Relaxed surfaces of TaW7 (Im-3m)

Miller indices refer to the conventional cell with roughly a = 6.4 Å. A slab's termination, or an adsorbate's site, needn't be the most stable one. Unless it was free, the lattice is the bulk crystal's, which may come from another functional.

A (110) slab with H2O added as an adsorbate (H2OTa4W28), relaxed in r2SCAN with the first 16 atoms held:
35
Lattice="3.6728 5.1941 0 -7.3456 5.1941 0 0 0 21.6473" pbc="T T F"
W -1.842 1.303 6.288
W 0.908 1.284 6.256
W -5.503 3.892 6.288
W -2.744 3.91 6.256
W 0.006 3.892 6.288
W 2.765 3.91 6.256
W -3.679 6.497 6.288
W -0.929 6.478 6.256
W 0 0 8.449
Ta -3.673 2.597 8.449
W -0.918 2.597 8.449
Ta 1.836 2.597 8.449
W -4.591 5.194 8.449
W -1.836 5.194 8.449
W 0.918 5.194 8.449
W -2.755 7.791 8.449
W -1.815 1.283 10.726
W 0.917 1.299 10.71
W -5.531 3.911 10.721
W -2.753 3.894 10.706
W -0.011 3.903 10.719
W 2.754 3.897 10.71
W -3.66 6.484 10.713
W -0.917 6.491 10.706
W -4.581 5.198 12.847
W -2.756 7.78 12.847
W -3.676 2.599 12.857
W -0.916 2.603 12.857
W 0.913 5.19 12.857
W -5.508 7.79 12.853
Ta -1.837 5.194 12.989
Ta 3.67 5.195 13.108
O -7.273 5.148 15.365
H -6.412 5.518 15.617
H -3.599 9.407 15.621

A (110) slab with H2O added as an adsorbate (H2OTa4W28), relaxed in r2SCAN with the first 16 atoms held:
35
Lattice="3.6728 5.1941 0 -7.3456 5.1941 0 0 0 21.6473" pbc="T T F"
Ta 0 0 6.19
Ta -1.836 5.194 6.19
W -3.673 2.597 6.291
W -0.918 2.597 6.298
W 1.836 2.597 6.291
W -4.591 5.194 6.298
W 0.918 5.194 6.298
W -2.755 7.791 6.298
W -1.836 1.299 8.449
W 0.918 1.299 8.449
W -5.509 3.896 8.449
W -2.755 3.896 8.449
W 0 3.896 8.449
W 2.755 3.896 8.449
W -3.673 6.493 8.449
W -0.918 6.493 8.449
W 0 0.002 10.715
W -0.918 2.598 10.717
Ta 1.835 2.597 10.707
W -4.59 5.195 10.711
W -1.835 5.194 10.71
W 0.928 5.188 10.724
W -2.764 7.799 10.72
Ta 0 7.789 10.7
W -1.846 1.312 12.867
W -5.49 3.893 12.859
W -2.748 3.908 12.911
W -0.002 3.886 12.867
W -6.438 6.471 12.898
W -3.68 6.484 12.86
W -0.933 6.479 12.906
W 2.753 3.907 13.008
O -4.584 9.07 15.297
H -4.66 8.131 15.523
H -3.691 9.349 15.548

A (110) slab with NH3 added as an adsorbate (H3NTa4W28), relaxed in r2SCAN with the first 16 atoms held:
36
Lattice="3.6728 5.1941 0 -7.3456 5.1941 0 0 0 21.6473" pbc="T T F"
W -1.842 1.303 6.288
W 0.908 1.284 6.256
W -5.503 3.892 6.288
W -2.744 3.91 6.256
W 0.006 3.892 6.288
W 2.765 3.91 6.256
W -3.679 6.497 6.288
W -0.929 6.478 6.256
W 0 0 8.449
Ta -3.673 2.597 8.449
W -0.918 2.597 8.449
Ta 1.836 2.597 8.449
W -4.591 5.194 8.449
W -1.836 5.194 8.449
W 0.918 5.194 8.449
W -2.755 7.791 8.449
W -1.814 1.283 10.725
W 0.919 1.299 10.709
W -5.531 3.911 10.725
W -2.755 3.895 10.706
W -0.012 3.904 10.714
W 2.754 3.895 10.709
W -3.66 6.484 10.714
W -0.917 6.493 10.706
W 1.837 2.597 12.847
W -3.673 2.597 12.863
W -0.918 2.607 12.852
W -4.58 5.198 12.851
W 0.909 5.191 12.852
W -2.754 7.78 12.851
Ta -1.836 5.194 12.991
Ta -7.343 5.193 13.132
N -7.319 5.18 15.429
H 0.15 0.927 15.788
H 2.834 4.796 15.792
H -2.874 9.799 15.754

A (110) slab with NH3 added as an adsorbate (H3NTa4W28), relaxed in r2SCAN with the first 16 atoms held:
36
Lattice="3.6728 5.1941 0 -7.3456 5.1941 0 0 0 21.6473" pbc="T T F"
Ta 0 0 6.19
Ta -1.836 5.194 6.19
W -3.673 2.597 6.291
W -0.918 2.597 6.298
W 1.836 2.597 6.291
W -4.591 5.194 6.298
W 0.918 5.194 6.298
W -2.755 7.791 6.298
W -1.836 1.299 8.449
W 0.918 1.299 8.449
W -5.509 3.896 8.449
W -2.755 3.896 8.449
W 0 3.896 8.449
W 2.755 3.896 8.449
W -3.673 6.493 8.449
W -0.918 6.493 8.449
W 0.001 0.001 10.711
W -0.929 2.606 10.724
Ta 1.835 2.595 10.7
W -4.579 5.187 10.724
W -1.834 5.198 10.713
W 0.92 5.195 10.712
W -2.755 7.793 10.712
Ta -0.001 7.79 10.705
W 0.906 1.283 12.911
W 0.019 3.892 12.862
W 2.762 3.906 12.915
W -3.683 6.51 12.862
W -0.933 6.473 12.89
W 1.828 6.483 12.863
W -1.843 9.08 12.863
W -2.75 3.899 13.039
N -2.745 3.884 15.32
H -3.582 3.433 15.673
H -1.934 3.373 15.653
H -2.702 4.832 15.679

A (110) slab with NH3 added as an adsorbate (H3NTa4W28), relaxed in r2SCAN with the first 16 atoms held:
36
Lattice="3.6728 5.1941 0 -7.3456 5.1941 0 0 0 21.6473" pbc="T T F"
W -1.842 1.303 6.288
W 0.908 1.284 6.256
W -5.503 3.892 6.288
W -2.744 3.91 6.256
W 0.006 3.892 6.288
W 2.765 3.91 6.256
W -3.679 6.497 6.288
W -0.929 6.478 6.256
W 0 0 8.449
Ta -3.673 2.597 8.449
W -0.918 2.597 8.449
Ta 1.836 2.597 8.449
W -4.591 5.194 8.449
W -1.836 5.194 8.449
W 0.918 5.194 8.449
W -2.755 7.791 8.449
W 0.902 1.306 10.718
W -5.519 3.905 10.711
W -2.738 3.888 10.719
W -0.008 3.904 10.718
W 2.756 3.897 10.705
W -3.663 6.484 10.711
W -0.92 6.491 10.705
W 1.844 6.484 10.718
W -5.495 7.796 12.842
W -0.014 7.788 12.843
W -4.592 5.194 12.866
W 0.918 5.196 12.852
W -2.755 7.791 12.873
W -0.915 2.598 13.013
Ta -1.84 5.206 12.957
Ta -3.67 10.376 12.956
N -0.891 2.6 15.307
H -0.107 2.05 15.645
H -1.751 2.199 15.665
H -0.789 3.541 15.671
